Relaxed structures: R-3m Sb(0001) on Fm-3m NbN(100)

3 cells of Sb(0001) on 5 of NbN(100), with [1-210] along [001]; the film is strained by +1.7% and −2.1% in the plane and +0.2% along its normal. The learned potential PET-MAD placed the film on the substrate, for up to three pairs of terminations. DFT then relaxed up to 6 Å on each side of the interface, with the rest of the substrate held and the rest of the film rigid, and the same atoms of each slab alone.

The slab of Fm-3m NbN(100) alone (30 N and 30 Nb atoms), relaxed in r2SCAN+rVV10:
60
Lattice="3.1143 3.1143 0 -9.3429 6.2286 0 0 0 25.6" pbc="T T F"
N -3.106 3.116 7.152
N 0.008 3.116 7.152
N -9.335 6.23 7.152
N -6.221 6.23 7.152
N -3.106 6.23 7.152
Nb -1.551 1.558 7.427
Nb -4.666 4.672 7.427
Nb -1.551 4.672 7.427
Nb -7.78 7.786 7.427
Nb -4.666 7.786 7.427
Nb 0.001 0.001 9.35
Nb -3.114 3.116 9.35
Nb 0.001 3.116 9.35
Nb -6.228 6.23 9.35
Nb -3.113 6.23 9.35
N -1.556 1.559 9.537
N 1.558 1.559 9.537
N -4.67 4.673 9.537
N -1.556 4.673 9.537
N -4.67 7.788 9.537
N 0 0 11.703
Nb -1.557 1.557 11.703
Nb 1.557 1.557 11.703
N -3.114 3.114 11.703
N 0 3.114 11.703
Nb -4.671 4.671 11.703
Nb -1.557 4.671 11.703
N -6.229 6.229 11.703
N -3.114 6.229 11.703
Nb -4.671 7.786 11.703
Nb -0.047 3.128 13.829
Nb -3.071 3.32 13.833
Nb -3.085 6.041 13.824
Nb -6.43 6.29 13.833
N -1.553 1.586 13.918
N 1.604 1.777 13.916
N -4.828 4.701 13.925
Nb -9.158 6.304 13.851
N -4.664 7.662 13.922
N -1.391 4.748 13.962
N 0.082 3.266 16.037
N -3.016 6.231 16.048
N -6.291 6.306 16.042
Nb 1.403 1.581 16.097
N -3.137 3.105 16.08
Nb -4.597 7.724 16.146
N -6.245 9.229 16.066
Nb -1.414 1.611 16.165
Nb -1.562 4.628 16.179
Nb -4.685 4.772 16.153
Nb -3.078 3.136 18.147
Nb -0.09 3.172 18.128
Nb -9.323 6.243 18.127
Nb -6.187 6.194 18.12
Nb -3.173 6.266 18.14
N 1.558 1.576 18.345
N -1.567 1.54 18.479
N -4.656 4.654 18.474
N -1.584 4.732 18.475
N -4.688 7.81 18.495

The strained slab of R-3m Sb(0001) alone (24 Sb atoms), relaxed in r2SCAN+rVV10:
24
Lattice="3.1143 3.1143 0 -9.3429 6.2286 0 0 0 26.88" pbc="T T F"
Sb 1.173 4.063 6.957
Sb -2.98 5.101 6.957
Sb -7.132 6.139 6.957
Sb -1.238 3.359 8.482
Sb -5.391 4.396 8.482
Sb -6.428 8.55 8.482
Sb 0.528 1.589 10.795
Sb -3.624 2.627 10.794
Sb -4.662 6.78 10.794
Sb 1.235 3.996 12.312
Sb -2.917 5.034 12.312
Sb -7.069 6.072 12.312
Sb -1.2 3.319 14.58
Sb -5.353 4.357 14.58
Sb -6.391 8.509 14.58
Sb 0.551 1.567 16.071
Sb -3.601 2.606 16.071
Sb -4.639 6.758 16.071
Sb 1.276 3.958 18.403
Sb -2.877 4.997 18.403
Sb -7.029 6.035 18.403
Sb -1.125 3.243 19.908
Sb -5.277 4.281 19.908
Sb -6.315 8.433 19.908
